Relaxed point defects in HfTi4N5 (R-3m)

Each is one defect in a periodic cell, named by the atoms that it adds and removes. Nearby atoms may have rearranged, and its site needn't be the most stable one. Unless it was free, the lattice is the bulk crystal's, which may come from another functional.

One interstitial H atom (HHf7N35Ti28), relaxed in r2SCAN with the lattice free:
71
Lattice="-7.6269 -2.642 0 6.1016 -5.2841 0 -18.3047 3.5227 12.3726" pbc="T T T"
N -3.052 -7.037 1.318
N -1.53 -4.414 1.318
N 1.523 -4.397 1.318
N -6.09 -1.765 1.318
N -3.057 -1.771 1.318
N 0.012 -1.767 1.318
N -4.575 -4.406 1.479
Ti -4.575 -6.174 2.587
Ti -9.151 -3.525 2.586
Ti -6.106 -3.521 2.587
Ti -3.043 -3.522 2.587
Ti 0.005 -3.522 2.574
Ti -7.63 -0.881 2.574
Ti -4.574 -0.888 2.574
N -6.099 -5.287 3.779
N -3.05 -5.285 3.779
N -10.678 -2.645 3.771
N -7.625 -2.643 3.771
N -4.576 -2.645 3.779
N -1.523 -2.646 3.771
N -6.1 -0.002 3.765
Ti -10.675 -4.392 4.953
Ti -7.639 -4.411 4.953
Ti -4.575 -4.406 4.979
Ti -12.205 -1.766 4.963
Ti -9.14 -1.772 4.953
Ti -6.101 -1.76 4.963
Ti -7.622 0.877 4.963
N -12.202 -3.528 6.178
N -9.151 -3.525 6.185
N -6.103 -3.523 6.176
N -3.046 -3.524 6.176
N -13.724 -0.881 6.178
N -10.677 -0.886 6.176
N -7.628 -0.882 6.178
Ti -12.189 -5.294 7.401
Ti -13.727 -2.644 7.39
Ti -10.684 -2.633 7.399
Ti -7.612 -2.644 7.399
Ti -15.259 -0.014 7.399
Ti -12.202 0.012 7.401
Ti -9.164 -0.01 7.401
N -13.725 -4.401 8.584
N -18.303 -1.764 8.589
N -15.249 -1.768 8.584
N -12.207 -1.764 8.584
N -9.149 -1.772 8.595
N -16.772 0.884 8.595
N -13.735 0.881 8.595
Ti -15.254 -3.51 9.778
Ti -12.214 -3.534 9.778
Ti -19.817 -0.876 9.772
Ti -16.777 -0.897 9.772
Ti -13.714 -0.889 9.778
Ti -10.689 -0.877 9.772
Ti -15.253 1.759 9.775
N -16.781 -2.663 11.048
N -19.843 -2.633 11.048
N -13.727 -2.644 11.033
N -15.253 -0.11 10.98
N -18.286 0.004 11.048
N -21.261 0.051 10.98
N -16.87 2.694 10.98
H -22.879 -0.883 11.727
Hf -18.303 -1.764 12.362
Hf -15.254 -1.768 12.368
Hf -12.205 -1.761 12.368
Hf -21.386 -1.744 12.366
Hf -22.881 0.841 12.366
Hf -19.824 0.88 12.368
Hf -16.745 0.896 12.366
